Relaxed structures: P21/c Ba2Bi2O5(100) on P63mc ZnS(10-10) [4H polytype]

2 cells of Ba2Bi2O5(100) on 2 of ZnS(10-10), with [010] along [1-210]; the film is strained by +2.4% and +0.7% in the plane and −0.5% along its normal. The learned potential PET-MAD placed the film on the substrate, for up to three pairs of terminations. DFT then relaxed up to 6 Å on each side of the interface, with the rest of the substrate held and the rest of the film rigid, and the same atoms of each slab alone.

The interface (24 Ba, 24 Bi, 60 O, 48 S and 48 Zn atoms), relaxed in r2SCAN+rVV10:
204
Lattice="7.5918 0 0 0 12.425 0 0 0 56" pbc="T T F"
S 3.791 0.62 7.278
S 7.587 0.62 7.278
Zn -0.001 2.664 7.958
Zn 3.795 2.664 7.958
Zn 1.893 12.233 8.338
Zn 5.689 12.233 8.338
S 1.896 9.954 8.409
S 5.692 9.954 8.409
S 1.896 3.836 8.504
S 5.692 3.836 8.504
Zn 1.893 6.008 9.083
Zn 5.689 6.008 9.083
Zn 3.795 9.543 9.552
Zn 7.59 9.543 9.552
S 3.792 7.029 9.661
S 7.588 7.029 9.661
S 1.897 0.694 10.655
S 5.693 0.694 10.655
Zn 1.897 2.979 10.788
Zn 5.693 2.979 10.788
S 3.795 3.869 11.798
S 7.591 3.869 11.798
S 0 10.081 11.832
S 3.795 10.081 11.832
Zn 3.795 12.41 11.807
Zn 7.591 12.41 11.807
Zn 0 6.196 11.87
Zn 3.796 6.196 11.87
S 1.898 6.989 12.912
S 5.694 6.989 12.912
Zn 1.898 9.319 12.912
Zn 5.694 9.319 12.912
S 0 0.776 14.008
S 3.796 0.776 14.008
Zn 0 3.107 14.008
Zn 3.796 3.107 14.008
S 1.898 3.886 15.103
S 5.694 3.886 15.103
Zn 1.898 6.209 15.103
Zn 5.694 6.209 15.103
S 1.898 10.098 15.103
S 5.694 10.098 15.103
Zn 1.898 12.422 15.103
Zn 5.694 12.422 15.103
S 0 6.989 16.199
S 3.796 6.989 16.199
Zn 0 9.319 16.199
Zn 3.796 9.319 16.199
S 1.898 0.776 17.295
S 5.694 0.776 17.295
Zn 1.898 3.107 17.295
Zn 5.694 3.107 17.295
S 0 3.886 18.391
S 3.796 3.886 18.391
Zn 0 6.209 18.391
Zn 3.796 6.209 18.391
S 0 10.098 18.391
S 3.796 10.098 18.391
Zn 0 12.422 18.391
Zn 3.796 12.422 18.391
S 1.898 6.989 19.486
S 5.694 6.989 19.486
Zn 1.898 9.319 19.486
Zn 5.694 9.319 19.486
S 0 0.776 20.582
S 3.796 0.776 20.582
Zn 0 3.107 20.582
Zn 3.796 3.107 20.582
Zn 5.695 0.008 21.648
Zn 1.897 12.412 21.634
S 1.895 3.867 21.653
S 5.698 3.854 21.685
Zn 1.902 6.184 21.665
Zn 5.712 6.175 21.683
S 1.878 10.085 21.698
S 5.705 10.101 21.683
Zn 3.81 9.226 22.695
S 0.024 6.924 22.795
S 3.798 6.939 22.759
Zn 7.563 9.215 22.769
S 1.901 0.841 23.849
S 5.697 0.814 23.877
Zn 1.885 3.326 23.929
Zn 5.707 3.3 23.987
Zn 0.021 12.206 24.438
Zn 3.781 12.201 24.429
S 3.812 10.026 24.923
Zn 0.047 6.03 25.035
Zn 3.83 6.106 24.986
S 7.557 10.051 25.033
S 0.017 3.752 25.132
S 3.78 3.82 25.053
Zn 1.895 8.948 25.511
S 5.759 6.951 25.972
S 1.923 6.842 26.17
Zn 5.673 9.188 26.242
O 5.317 9.935 27.915
O 5.061 3.603 28.123
Bi 4.794 12.068 28.43
Bi 2.922 2.809 28.541
Bi 4.68 5.62 28.476
Bi 2.943 9.097 28.626
O 3.456 10.93 29.674
O 3.917 1.356 29.751
O 3.167 4.558 29.815
O 1.199 8.989 29.804
O 6.287 12.026 29.807
O 1.228 2.439 29.855
O 6.231 5.747 29.858
O 3.832 7.834 29.986
Ba 6.336 2.916 30.201
Ba 1.15 6.22 30.222
Ba 6.268 9.186 30.224
Ba 1.217 12.31 30.298
Ba 2.365 3.062 32.122
Ba 4.987 6.131 32.126
Ba 5.003 12.383 32.134
Ba 2.403 9.239 32.178
O 2.461 0.211 32.546
O 4.946 3.336 32.494
O 2.43 6.45 32.518
O 7.328 7.7 32.534
O 4.939 9.602 32.506
O 7.325 1.48 32.556
O 0.069 4.602 32.576
O 0.064 10.808 32.567
Bi 0.869 0.324 33.863
Bi 6.495 3.416 33.858
Bi 0.869 6.537 33.863
Bi 6.495 9.629 33.858
O 1.783 2.174 34.774
O 5.585 5.28 34.768
O 1.783 8.387 34.774
O 5.585 11.492 34.768
Bi 4.675 0.944 35.675
Bi 2.712 4.034 35.673
Bi 4.675 7.156 35.675
Bi 2.712 10.247 35.673
O 6.263 1.049 36.998
O 3.832 2.849 36.998
O 1.136 4.168 37.002
O 3.565 5.969 36.998
O 6.263 7.261 36.998
O 3.832 9.061 36.998
O 1.136 10.381 37.002
O 3.565 12.182 36.998
Ba 1.214 1.294 37.404
Ba 6.178 4.406 37.401
Ba 1.214 7.506 37.404
Ba 6.178 10.618 37.401
Ba 4.998 1.333 39.308
Ba 2.366 4.439 39.311
Ba 4.998 7.546 39.308
Ba 2.366 10.652 39.311
O 2.45 1.584 39.709
O 7.344 2.89 39.708
O 4.909 4.694 39.706
O 0.015 5.986 39.71
O 2.45 7.797 39.709
O 7.344 9.102 39.708
O 4.909 10.906 39.706
O 0.015 12.198 39.71
Bi 0.869 1.707 41.037
Bi 6.495 4.799 41.032
Bi 0.869 7.92 41.037
Bi 6.495 11.011 41.032
O 5.585 0.45 41.942
O 1.783 3.557 41.948
O 5.585 6.663 41.942
O 1.783 9.77 41.948
Bi 4.675 2.327 42.849
Bi 2.712 5.417 42.847
Bi 4.675 8.539 42.849
Bi 2.712 11.63 42.847
O 3.896 4.24 44.124
O 3.896 10.453 44.124
O 3.551 1.163 44.175
O 6.268 2.437 44.167
O 1.175 5.467 44.23
O 3.551 7.376 44.175
O 6.268 8.649 44.167
O 1.175 11.68 44.23
Ba 1.215 2.684 44.619
Ba 6.212 5.81 44.574
Ba 1.215 8.896 44.619
Ba 6.212 12.023 44.574
Ba 4.982 2.672 46.414
Ba 4.982 8.884 46.414
Ba 2.521 5.919 46.542
Ba 2.521 12.131 46.542
O 0.111 1.124 46.802
O 0.111 7.336 46.802
O 5.038 0.015 46.896
O 2.463 3.118 46.905
O 5.038 6.227 46.896
O 2.463 9.33 46.905
O 7.066 4.149 47.077
O 7.066 10.362 47.077
Bi 6.783 6.051 48.155
Bi 6.783 12.263 48.155
Bi 0.969 3.179 48.319
Bi 0.969 9.391 48.319
O 1.322 5.189 48.718
O 1.322 11.402 48.718

The strained slab of P21/c Ba2Bi2O5(100) alone (24 Ba, 24 Bi and 60 O atoms), relaxed in r2SCAN+rVV10:
108
Lattice="7.5918 0 0 0 12.425 0 0 0 34.56" pbc="T T F"
O 5.091 3.623 6.929
O 5.09 9.835 6.929
Bi 4.753 5.644 7.337
Bi 4.753 11.857 7.337
Bi 2.978 2.776 7.49
Bi 2.978 8.988 7.489
O 3.252 4.674 8.57
O 3.252 10.886 8.57
O 6.247 5.701 8.748
O 6.247 11.913 8.748
O 3.9 1.477 8.831
O 1.23 2.582 8.758
O 3.9 7.689 8.831
O 1.23 8.795 8.758
Ba 6.306 2.917 9.109
Ba 6.306 9.129 9.109
Ba 1.168 6.156 9.233
Ba 1.168 12.368 9.233
Ba 5.001 6.153 11.039
Ba 5.001 12.365 11.039
Ba 2.402 3.031 11.061
Ba 2.402 9.243 11.061
O 4.96 3.37 11.408
O 4.96 9.582 11.408
O 2.46 0.213 11.471
O 7.338 1.472 11.458
O 0.088 4.592 11.509
O 2.46 6.426 11.471
O 7.338 7.684 11.458
O 0.088 10.805 11.509
Bi 0.873 0.321 12.788
Bi 6.498 3.413 12.784
Bi 0.873 6.533 12.788
Bi 6.498 9.625 12.784
O 1.787 2.171 13.7
O 5.589 5.276 13.693
O 1.787 8.383 13.7
O 5.589 11.489 13.693
Bi 4.679 0.94 14.601
Bi 2.716 4.031 14.599
Bi 4.679 7.153 14.601
Bi 2.716 10.243 14.599
O 6.266 1.045 15.924
O 3.836 2.845 15.923
O 1.14 4.165 15.928
O 3.569 5.966 15.924
O 6.266 7.258 15.924
O 3.836 9.057 15.923
O 1.14 10.377 15.928
O 3.569 12.178 15.924
Ba 1.218 1.29 16.33
Ba 6.182 4.402 16.327
Ba 1.218 7.503 16.33
Ba 6.182 10.615 16.327
Ba 5.002 1.33 18.234
Ba 2.37 4.436 18.237
Ba 5.002 7.542 18.234
Ba 2.37 10.649 18.237
O 2.454 1.581 18.634
O 7.348 2.886 18.634
O 4.913 4.69 18.632
O 0.019 5.982 18.636
O 2.454 7.793 18.634
O 7.348 9.099 18.634
O 4.913 10.903 18.632
O 0.019 12.195 18.636
Bi 0.873 1.704 19.962
Bi 6.498 4.795 19.958
Bi 0.873 7.916 19.962
Bi 6.498 11.008 19.958
O 5.589 0.447 20.867
O 1.787 3.554 20.874
O 5.589 6.659 20.867
O 1.787 9.766 20.874
Bi 4.679 2.323 21.775
Bi 2.716 5.414 21.773
Bi 4.679 8.536 21.775
Bi 2.716 11.626 21.773
O 3.9 4.237 23.05
O 3.9 10.45 23.05
O 3.555 1.16 23.101
O 6.272 2.433 23.093
O 3.555 7.372 23.101
O 6.272 8.646 23.093
O 1.179 5.464 23.156
O 1.179 11.676 23.156
Ba 1.219 2.68 23.545
Ba 6.216 5.806 23.5
Ba 1.219 8.893 23.545
Ba 6.216 12.019 23.5
Ba 4.986 2.668 25.34
Ba 4.986 8.881 25.34
Ba 2.525 5.915 25.468
Ba 2.525 12.128 25.468
O 0.115 1.12 25.728
O 0.115 7.333 25.728
O 5.042 0.011 25.822
O 2.467 3.114 25.831
O 5.042 6.224 25.822
O 2.467 9.327 25.831
O 7.07 4.146 26.002
O 7.07 10.358 26.002
Bi 6.787 6.047 27.081
Bi 6.787 12.26 27.081
Bi 0.973 3.175 27.245
Bi 0.973 9.388 27.245
O 1.326 5.186 27.644
O 1.326 11.398 27.644
